Relaxed structures: Pmmn RuB2(001) on I41/a NbO2(100)

6 cells of RuB2(001) on 1 of NbO2(100), with [100] along [001]; the film is strained by +4.6% and −1.8% in the plane and −0.5% along its normal. The learned potential PET-MAD placed the film on the substrate, for up to three pairs of terminations. DFT then relaxed up to 6 Å on each side of the interface, with the rest of the substrate held and the rest of the film rigid, and the same atoms of each slab alone.

The interface (72 B, 64 Nb, 128 O and 36 Ru atoms), relaxed in r2SCAN+rVV10:
300
Lattice="5.9858 0 0 0 13.6852 0 0 0 51.84" pbc="T T F"
O 5.246 5.159 6.535
O 5.226 12.002 6.535
O 2.233 5.157 6.57
O 2.253 11.996 6.571
O 0.7 0.311 7.594
O 0.696 3.177 7.625
O 3.791 7.154 7.596
O 3.791 10.02 7.626
O 3.783 0.438 7.692
O 3.759 3.042 7.724
Nb 3.761 5 7.694
O 0.705 7.281 7.693
O 0.723 9.885 7.727
Nb 0.722 11.843 7.693
Nb 0.733 5.329 7.754
Nb 3.751 12.172 7.755
Nb 2.052 1.737 8.032
Nb 2.44 8.581 8.028
Nb 5.388 1.738 8.205
Nb 5.089 8.579 8.21
O 5.229 5.137 9.155
O 2.248 5.172 9.17
O 2.238 12.019 9.169
O 5.244 11.978 9.155
O 2.506 1.6 9.827
O 1.983 8.455 9.825
O 5.174 1.679 10.014
O 5.3 8.516 10.019
Nb 0.946 1.758 11.243
O 3.784 3.545 11.245
O 0.76 3.716 11.201
Nb 2.452 5.073 11.215
Nb 3.54 8.605 11.241
O 0.708 10.391 11.245
O 3.723 10.561 11.2
Nb 2.036 11.924 11.215
O 0.725 6.392 11.252
O 3.836 6.625 11.254
O 3.765 13.233 11.253
O 0.636 13.468 11.254
Nb 3.626 1.474 11.43
Nb 5.11 5.058 11.427
Nb 0.864 8.317 11.428
Nb 5.362 11.897 11.427
O 5.222 1.717 12.656
O 5.253 8.56 12.656
O 2.31 1.705 12.844
O 2.179 8.548 12.844
O 2.179 5.137 13.181
O 2.31 11.98 13.181
O 5.253 5.126 13.37
O 5.222 11.968 13.37
Nb 5.391 1.716 14.575
Nb 5.084 8.559 14.575
O 0.683 0.169 14.718
O 3.756 0.357 14.73
O 3.749 3.09 14.727
O 0.698 3.247 14.722
Nb 3.562 5.001 14.724
Nb 0.902 5.28 14.729
O 3.807 7.011 14.718
O 0.733 7.2 14.73
O 0.74 9.933 14.727
O 3.792 10.089 14.722
Nb 0.927 11.843 14.724
Nb 3.587 12.123 14.729
Nb 2.066 1.711 14.855
Nb 2.424 8.554 14.855
O 5.246 5.128 16.102
O 5.229 11.971 16.102
O 2.194 5.133 16.259
O 2.295 11.976 16.259
O 5.187 1.71 16.608
O 5.288 8.552 16.608
O 2.253 1.714 16.765
O 2.236 8.557 16.765
Nb 5.059 5.131 18.013
Nb 5.416 11.974 18.013
Nb 3.895 1.562 18.139
Nb 0.569 1.842 18.144
O 3.69 3.596 18.146
O 0.756 3.753 18.141
O 0.763 6.486 18.138
Nb 0.595 8.405 18.139
Nb 3.92 8.685 18.144
O 0.799 10.439 18.146
O 3.733 10.595 18.141
O 3.726 13.328 18.138
O 3.676 6.674 18.15
O 0.814 13.516 18.15
Nb 2.398 5.126 18.293
Nb 2.091 11.969 18.293
O 2.26 1.717 19.498
O 2.229 8.56 19.498
O 5.172 1.705 19.686
O 5.303 8.548 19.686
O 5.303 5.137 20.024
O 5.172 11.98 20.024
O 2.229 5.126 20.212
O 2.26 11.968 20.212
Nb 2.091 1.716 21.417
Nb 2.398 8.559 21.417
O 0.814 0.169 21.56
O 3.726 0.357 21.572
O 3.733 3.09 21.57
O 0.799 3.247 21.565
Nb 3.92 5.001 21.567
Nb 0.595 5.28 21.572
O 3.676 7.011 21.56
O 0.763 7.2 21.572
O 0.756 9.933 21.57
O 3.69 10.089 21.565
Nb 0.569 11.843 21.567
Nb 3.895 12.123 21.572
Nb 5.416 1.711 21.697
Nb 5.059 8.554 21.697
O 2.236 5.128 22.945
O 2.253 11.971 22.945
O 5.288 5.133 23.102
O 5.187 11.976 23.102
O 2.295 1.71 23.451
O 2.194 8.552 23.451
O 5.229 1.714 23.608
O 5.246 8.557 23.608
Nb 2.424 5.131 24.856
Nb 2.066 11.974 24.856
Nb 3.587 1.562 24.982
Nb 0.927 1.842 24.986
O 3.792 3.596 24.988
O 0.74 3.753 24.983
O 0.733 6.486 24.981
O 3.807 6.674 24.993
Nb 0.902 8.405 24.982
Nb 3.562 8.685 24.986
O 0.698 10.439 24.988
O 3.749 10.595 24.983
O 3.756 13.328 24.981
O 0.683 13.516 24.993
Nb 5.084 5.126 25.136
Nb 5.391 11.969 25.136
O 5.222 1.717 26.341
O 5.253 8.56 26.341
O 2.31 1.705 26.529
O 2.179 8.548 26.529
O 2.179 5.137 26.867
O 2.31 11.98 26.867
O 5.253 5.126 27.055
O 5.222 11.968 27.055
Nb 5.36 1.698 28.25
O 0.703 0.191 28.394
O 0.655 3.229 28.439
Nb 3.554 5.012 28.38
Nb 0.903 5.268 28.396
O 3.817 6.954 28.393
O 0.727 7.152 28.391
Nb 5.074 8.54 28.361
O 0.752 9.909 28.439
O 3.806 10.142 28.422
Nb 0.91 11.81 28.392
Nb 3.566 12.069 28.447
O 3.75 0.384 28.541
Nb 2.052 1.723 28.468
O 3.755 3.052 28.465
Nb 2.442 8.53 28.508
O 5.209 5.103 29.749
O 5.311 12.005 29.789
O 2.18 12.009 29.946
O 2.209 5.091 29.977
O 5.4 1.721 30.434
O 5.46 8.426 30.412
O 2.183 1.733 30.488
O 2.08 8.381 30.468
Nb 3.797 8.667 31.405
Nb 3.862 1.466 31.535
Nb 5.08 5.082 31.582
O 3.6 10.558 31.713
Nb 5.208 11.924 31.686
O 3.74 3.575 31.774
O 3.734 6.589 31.775
O 3.587 13.271 31.791
Nb 2.391 5.076 31.897
O 0.599 10.363 31.856
O 0.595 13.512 31.925
O 0.673 3.792 31.987
O 0.684 6.35 32.03
Nb 1.846 11.919 32.024
Nb 0.839 1.796 32.106
Nb 0.789 8.371 32.08
O 2.486 1.701 33.027
O 5.118 1.748 33.015
O 2.442 8.486 32.984
O 5.105 8.457 32.976
Ru 2.462 2.816 34.78
Ru 5.438 2.817 34.773
Ru 2.464 7.483 34.785
Ru 5.422 7.474 34.776
Ru 2.539 12.001 34.755
Ru 5.596 11.992 34.756
B 0.978 4.263 35.51
B 3.949 4.253 35.499
B 0.974 6.052 35.523
B 3.947 6.052 35.514
B 1.03 10.589 35.511
B 4.016 10.621 35.529
B 1.029 13.389 35.528
B 4.022 13.36 35.544
B 0.984 1.421 35.554
B 3.971 1.407 35.566
B 0.977 8.865 35.553
B 3.975 8.891 35.557
B 2.465 3.79 36.65
B 5.476 3.793 36.645
B 2.486 1.93 36.661
B 5.484 1.936 36.656
B 2.466 6.507 36.657
B 5.473 6.505 36.651
B 2.487 8.363 36.663
B 5.48 8.358 36.656
B 2.509 11.073 36.655
B 5.503 11.067 36.651
B 2.51 12.911 36.666
B 5.504 12.914 36.657
Ru 0.973 5.148 37.533
Ru 3.968 5.146 37.516
Ru 1.003 9.718 37.546
Ru 1.004 0.578 37.554
Ru 4.004 0.576 37.562
Ru 4.002 9.721 37.554
Ru 2.486 2.869 38.721
Ru 5.481 2.87 38.718
Ru 2.487 7.425 38.723
Ru 5.48 7.425 38.72
Ru 2.482 11.99 38.736
Ru 5.481 11.99 38.73
B 0.991 1.507 39.586
B 3.984 1.507 39.586
B 0.99 4.225 39.586
B 3.983 4.225 39.586
B 0.991 6.069 39.586
B 3.984 6.069 39.586
B 0.99 8.787 39.586
B 3.983 8.787 39.586
B 0.991 10.63 39.586
B 3.984 10.63 39.586
B 0.99 13.349 39.586
B 3.983 13.349 39.586
B 2.487 1.944 40.672
B 5.48 1.944 40.672
B 2.487 3.789 40.673
B 5.48 3.789 40.673
B 2.487 6.505 40.672
B 5.48 6.505 40.672
B 2.487 8.35 40.673
B 5.48 8.35 40.673
B 2.487 11.067 40.672
B 5.48 11.067 40.672
B 2.487 12.912 40.673
B 5.48 12.912 40.673
Ru 0.99 0.586 41.537
Ru 3.983 0.586 41.537
Ru 0.99 5.148 41.537
Ru 3.983 5.148 41.537
Ru 0.99 9.71 41.537
Ru 3.983 9.71 41.537
Ru 2.489 2.865 42.696
Ru 5.482 2.865 42.696
Ru 2.489 7.427 42.696
Ru 5.482 7.427 42.696
Ru 2.489 11.989 42.696
Ru 5.482 11.989 42.696
B 0.992 1.531 43.597
B 3.984 1.531 43.597
B 0.991 4.201 43.596
B 3.984 4.201 43.596
B 0.992 6.093 43.597
B 3.984 6.093 43.597
B 0.991 8.763 43.596
B 3.984 8.763 43.596
B 0.992 10.655 43.597
B 3.984 10.655 43.597
B 0.991 13.325 43.596
B 3.984 13.325 43.596
B 2.487 2.013 44.728
B 5.479 2.013 44.728
B 2.486 3.718 44.727
B 5.479 3.718 44.727
B 2.487 6.575 44.728
B 5.479 6.575 44.728
B 2.486 8.28 44.727
B 5.479 8.28 44.727
B 2.487 11.136 44.728
B 5.479 11.136 44.728
B 2.486 12.842 44.727
B 5.479 12.842 44.727
Ru 0.991 0.583 45.407
Ru 3.984 0.583 45.407
Ru 0.991 5.145 45.407
Ru 3.984 5.145 45.407
Ru 0.991 9.707 45.407
Ru 3.984 9.707 45.407

The strained slab of Pmmn RuB2(001) alone (72 B and 36 Ru atoms), relaxed in r2SCAN+rVV10:
108
Lattice="5.9858 0 0 0 13.6852 0 0 0 24" pbc="T T F"
Ru 2.377 2.837 6.693
Ru 5.369 2.837 6.693
Ru 2.377 7.399 6.693
Ru 5.369 7.399 6.693
Ru 2.377 11.961 6.693
Ru 5.369 11.961 6.693
B 0.88 1.426 7.399
B 3.873 1.426 7.399
B 0.88 4.249 7.399
B 3.873 4.249 7.399
B 0.88 5.988 7.399
B 3.873 5.988 7.399
B 0.88 8.81 7.399
B 3.873 8.81 7.399
B 0.88 10.55 7.399
B 3.873 10.55 7.399
B 0.88 13.372 7.399
B 3.873 13.372 7.399
B 2.376 1.899 8.533
B 5.369 1.899 8.533
B 2.376 3.776 8.533
B 5.369 3.776 8.533
B 2.376 6.46 8.533
B 5.369 6.46 8.533
B 2.376 8.338 8.533
B 5.369 8.338 8.533
B 2.376 11.022 8.533
B 5.369 11.022 8.533
B 2.376 12.9 8.533
B 5.369 12.9 8.533
Ru 0.88 0.557 9.412
Ru 3.873 0.557 9.412
Ru 0.88 5.118 9.412
Ru 3.873 5.118 9.412
Ru 0.88 9.68 9.412
Ru 3.873 9.68 9.412
Ru 2.376 2.838 10.589
Ru 5.369 2.838 10.589
Ru 2.376 7.399 10.589
Ru 5.369 7.399 10.589
Ru 2.376 11.961 10.589
Ru 5.369 11.961 10.589
B 0.88 1.478 11.457
B 3.873 1.478 11.457
B 0.879 4.197 11.457
B 3.872 4.197 11.457
B 0.88 6.04 11.457
B 3.873 6.04 11.457
B 0.879 8.758 11.457
B 3.872 8.758 11.457
B 0.88 10.602 11.457
B 3.873 10.602 11.457
B 0.879 13.32 11.457
B 3.872 13.32 11.457
B 2.376 1.915 12.543
B 5.369 1.915 12.543
B 2.376 3.76 12.544
B 5.369 3.76 12.544
B 2.376 6.477 12.543
B 5.369 6.477 12.543
B 2.376 8.322 12.544
B 5.369 8.322 12.544
B 2.376 11.039 12.543
B 5.369 11.039 12.543
B 2.376 12.884 12.544
B 5.369 12.884 12.544
Ru 0.879 0.557 13.408
Ru 3.872 0.557 13.408
Ru 0.879 5.119 13.408
Ru 3.872 5.119 13.408
Ru 0.879 9.681 13.408
Ru 3.872 9.681 13.408
Ru 2.378 2.837 14.567
Ru 5.371 2.837 14.567
Ru 2.378 7.399 14.567
Ru 5.371 7.399 14.567
Ru 2.378 11.96 14.567
Ru 5.371 11.96 14.567
B 0.881 1.503 15.468
B 3.874 1.503 15.468
B 0.88 4.173 15.467
B 3.873 4.173 15.467
B 0.881 6.064 15.468
B 3.874 6.064 15.468
B 0.88 8.734 15.467
B 3.873 8.734 15.467
B 0.881 10.626 15.468
B 3.874 10.626 15.468
B 0.88 13.296 15.467
B 3.873 13.296 15.467
B 2.376 1.984 16.599
B 5.369 1.984 16.599
B 2.375 3.69 16.598
B 5.368 3.69 16.598
B 2.376 6.546 16.599
B 5.369 6.546 16.599
B 2.375 8.252 16.598
B 5.368 8.252 16.598
B 2.376 11.108 16.599
B 5.369 11.108 16.599
B 2.375 12.813 16.598
B 5.368 12.813 16.598
Ru 0.88 0.555 17.278
Ru 3.873 0.555 17.278
Ru 0.88 5.117 17.278
Ru 3.873 5.117 17.278
Ru 0.88 9.678 17.278
Ru 3.873 9.678 17.278

The interface (72 B, 64 Nb, 128 O and 36 Ru atoms), relaxed in r2SCAN+rVV10:
300
Lattice="5.9858 0 0 0 13.6852 0 0 0 51.84" pbc="T T F"
O 5.225 1.68 6.534
O 5.245 8.522 6.533
O 2.247 1.688 6.559
O 2.239 8.528 6.56
O 3.688 3.659 7.649
O 3.689 6.521 7.603
O 0.803 10.501 7.647
O 0.797 13.363 7.599
Nb 3.747 1.511 7.746
Nb 0.73 1.835 7.691
O 0.775 3.794 7.743
O 0.794 6.401 7.698
Nb 0.737 8.352 7.743
Nb 3.754 8.677 7.693
O 3.709 10.637 7.74
O 3.689 13.244 7.701
Nb 5.429 11.939 8.045
Nb 5.046 5.095 8.054
Nb 2.394 5.099 8.223
Nb 2.096 11.942 8.225
O 5.243 1.673 9.148
O 5.228 8.515 9.147
O 2.241 1.684 9.162
O 2.243 8.525 9.162
O 5.508 5.253 9.839
O 4.971 12.094 9.834
O 2.179 5.16 10.037
O 2.309 12 10.04
O 0.789 0.217 11.224
Nb 2.046 1.789 11.198
O 3.749 3.117 11.185
Nb 3.945 5.079 11.249
O 3.696 7.058 11.227
Nb 2.44 8.63 11.197
O 0.732 9.96 11.184
O 3.75 10.142 11.25
Nb 0.543 11.921 11.249
O 3.704 0.452 11.255
O 0.727 3.298 11.251
O 0.78 7.298 11.258
Nb 5.366 1.757 11.42
Nb 0.636 5.369 11.45
Nb 5.105 8.603 11.421
Nb 3.858 12.209 11.445
O 2.236 5.128 12.684
O 2.253 11.971 12.684
O 5.288 5.133 12.841
O 5.187 11.976 12.841
O 2.295 1.71 13.19
O 2.194 8.552 13.19
O 5.229 1.714 13.347
O 5.246 8.557 13.347
Nb 2.424 5.131 14.594
Nb 2.066 11.974 14.594
Nb 3.587 1.562 14.72
Nb 0.927 1.842 14.725
O 3.792 3.596 14.727
O 0.74 3.753 14.722
O 0.733 6.486 14.719
O 3.807 6.674 14.731
Nb 0.902 8.405 14.72
Nb 3.562 8.685 14.725
O 0.698 10.439 14.727
O 3.749 10.595 14.722
O 3.756 13.328 14.719
O 0.683 13.516 14.731
Nb 5.084 5.126 14.874
Nb 5.391 11.969 14.874
O 5.222 1.717 16.079
O 5.253 8.56 16.079
O 2.31 1.705 16.267
O 2.179 8.548 16.267
O 2.179 5.137 16.605
O 2.31 11.98 16.605
O 5.253 5.126 16.793
O 5.222 11.968 16.793
Nb 5.391 1.716 17.999
Nb 5.084 8.559 17.999
O 0.683 0.169 18.142
O 0.698 3.247 18.146
Nb 3.562 5.001 18.148
O 3.807 7.011 18.142
O 3.792 10.089 18.146
Nb 0.927 11.843 18.148
O 3.756 0.357 18.154
O 3.749 3.09 18.151
Nb 0.902 5.28 18.153
O 0.733 7.2 18.154
O 0.74 9.933 18.151
Nb 3.587 12.123 18.153
Nb 2.066 1.711 18.279
Nb 2.424 8.554 18.279
O 5.246 5.128 19.526
O 5.229 11.971 19.526
O 2.194 5.133 19.683
O 2.295 11.976 19.683
O 5.187 1.71 20.032
O 5.288 8.552 20.032
O 2.253 1.714 20.189
O 2.236 8.557 20.189
Nb 5.059 5.131 21.437
Nb 5.416 11.974 21.437
Nb 3.895 1.562 21.563
Nb 0.569 1.842 21.568
O 3.69 3.596 21.57
O 0.756 3.753 21.565
O 0.763 6.486 21.562
O 3.676 6.674 21.574
Nb 0.595 8.405 21.563
Nb 3.92 8.685 21.568
O 0.799 10.439 21.57
O 3.733 10.595 21.565
O 3.726 13.328 21.562
O 0.814 13.516 21.574
Nb 2.398 5.126 21.717
Nb 2.091 11.969 21.717
O 2.26 1.717 22.922
O 2.229 8.56 22.922
O 5.172 1.705 23.11
O 5.303 8.548 23.11
O 5.303 5.137 23.448
O 5.172 11.98 23.448
O 2.229 5.126 23.636
O 2.26 11.968 23.636
Nb 2.091 1.716 24.841
Nb 2.398 8.559 24.841
O 0.814 0.169 24.984
O 3.726 0.357 24.996
O 3.733 3.09 24.993
O 0.799 3.247 24.989
Nb 3.92 5.001 24.991
Nb 0.595 5.28 24.995
O 3.676 7.011 24.984
O 0.763 7.2 24.996
O 0.756 9.933 24.993
O 3.69 10.089 24.989
Nb 0.569 11.843 24.991
Nb 3.895 12.123 24.995
Nb 5.416 1.711 25.121
Nb 5.059 8.554 25.121
O 2.236 5.128 26.369
O 2.253 11.971 26.369
O 5.288 5.133 26.526
O 5.187 11.976 26.526
O 2.295 1.71 26.875
O 2.194 8.552 26.875
O 5.229 1.714 27.032
O 5.246 8.557 27.032
Nb 2.153 11.972 28.278
Nb 3.566 1.618 28.441
Nb 0.922 1.881 28.401
O 3.803 3.541 28.441
Nb 2.411 5.151 28.381
O 0.717 6.527 28.389
O 3.805 6.737 28.425
Nb 0.905 8.41 28.379
Nb 3.553 8.676 28.37
O 0.735 10.455 28.445
O 0.764 13.499 28.416
O 0.733 3.784 28.452
Nb 5.042 5.148 28.523
O 3.794 10.633 28.474
Nb 5.458 11.985 28.47
O 3.78 13.3 28.547
O 5.226 8.594 29.745
O 5.311 1.673 29.788
O 2.194 1.682 29.954
O 2.205 8.592 29.963
O 2.049 5.288 30.442
O 5.431 5.298 30.48
O 2.161 11.947 30.483
O 5.372 11.943 30.489
Nb 3.741 5.023 31.424
Nb 5.075 8.603 31.573
Nb 3.76 12.223 31.552
Nb 5.212 1.765 31.686
O 3.611 3.133 31.727
O 3.596 0.417 31.813
O 3.732 7.108 31.826
O 0.599 0.175 31.922
O 0.591 3.329 31.856
Nb 2.371 8.607 31.857
O 3.735 10.09 31.852
Nb 1.84 1.772 32.028
O 0.678 7.341 32.039
O 0.671 9.89 31.992
Nb 0.774 5.314 32.101
Nb 0.796 11.891 32.13
O 2.43 5.204 33.002
O 5.098 5.224 32.999
O 5.096 11.948 33.031
O 2.462 11.99 33.048
Ru 2.511 1.697 34.772
Ru 5.57 1.705 34.776
Ru 2.443 6.214 34.808
Ru 5.4 6.22 34.797
Ru 2.437 10.88 34.806
Ru 5.413 10.882 34.795
B 1.003 0.309 35.546
B 1.005 3.107 35.53
B 0.95 7.646 35.546
B 3.928 7.649 35.537
B 0.952 9.433 35.535
B 3.929 9.443 35.528
B 3.995 0.338 35.563
B 3.991 3.075 35.55
B 0.954 4.831 35.575
B 3.952 4.804 35.578
B 0.957 12.275 35.577
B 3.948 12.293 35.587
B 2.486 0.787 36.685
B 5.479 0.784 36.677
B 2.485 2.622 36.674
B 5.478 2.629 36.672
B 2.464 5.334 36.685
B 5.456 5.339 36.678
B 2.443 7.19 36.678
B 5.449 7.191 36.674
B 2.442 9.906 36.675
B 5.452 9.905 36.668
B 2.463 11.767 36.685
B 5.458 11.761 36.678
Ru 3.945 8.55 37.541
Ru 0.979 3.978 37.567
Ru 3.978 3.975 37.576
Ru 0.949 8.548 37.556
Ru 0.979 13.119 37.574
Ru 3.98 13.122 37.583
Ru 2.463 6.273 38.745
Ru 5.456 6.272 38.742
Ru 2.463 10.828 38.743
Ru 5.457 10.827 38.741
Ru 2.458 1.707 38.758
Ru 5.457 1.707 38.752
B 0.968 0.348 39.608
B 3.961 0.348 39.608
B 0.967 3.066 39.608
B 3.959 3.066 39.608
B 0.968 4.909 39.608
B 3.961 4.909 39.608
B 0.967 7.628 39.608
B 3.959 7.628 39.608
B 0.968 9.471 39.608
B 3.961 9.471 39.608
B 0.967 12.19 39.608
B 3.959 12.19 39.608
B 2.463 0.784 40.694
B 5.456 0.784 40.694
B 2.463 2.63 40.695
B 5.456 2.63 40.695
B 2.463 5.346 40.694
B 5.456 5.346 40.694
B 2.463 7.191 40.695
B 5.456 7.191 40.695
B 2.463 9.908 40.694
B 5.456 9.908 40.694
B 2.463 11.753 40.695
B 5.456 11.753 40.695
Ru 0.966 3.989 41.559
Ru 3.959 3.989 41.559
Ru 0.966 8.55 41.559
Ru 3.959 8.55 41.559
Ru 0.966 13.112 41.559
Ru 3.959 13.112 41.559
Ru 2.465 1.706 42.718
Ru 5.458 1.706 42.718
Ru 2.465 6.268 42.718
Ru 5.458 6.268 42.718
Ru 2.465 10.83 42.718
Ru 5.458 10.83 42.718
B 0.968 0.372 43.619
B 3.961 0.372 43.619
B 0.967 3.042 43.618
B 3.96 3.042 43.618
B 0.968 4.934 43.619
B 3.961 4.934 43.619
B 0.967 7.604 43.618
B 3.96 7.604 43.618
B 0.968 9.496 43.619
B 3.961 9.496 43.619
B 0.967 12.165 43.618
B 3.96 12.165 43.618
B 2.462 2.559 44.749
B 5.455 2.559 44.749
B 2.462 7.121 44.749
B 5.455 7.121 44.749
B 2.462 11.683 44.749
B 5.455 11.683 44.749
B 2.463 0.854 44.75
B 5.456 0.854 44.75
B 2.463 5.416 44.75
B 5.456 5.416 44.75
B 2.463 9.977 44.75
B 5.456 9.977 44.75
Ru 0.967 3.986 45.429
Ru 3.96 3.986 45.429
Ru 0.967 8.548 45.429
Ru 3.96 8.548 45.429
Ru 0.967 13.11 45.429
Ru 3.96 13.11 45.429
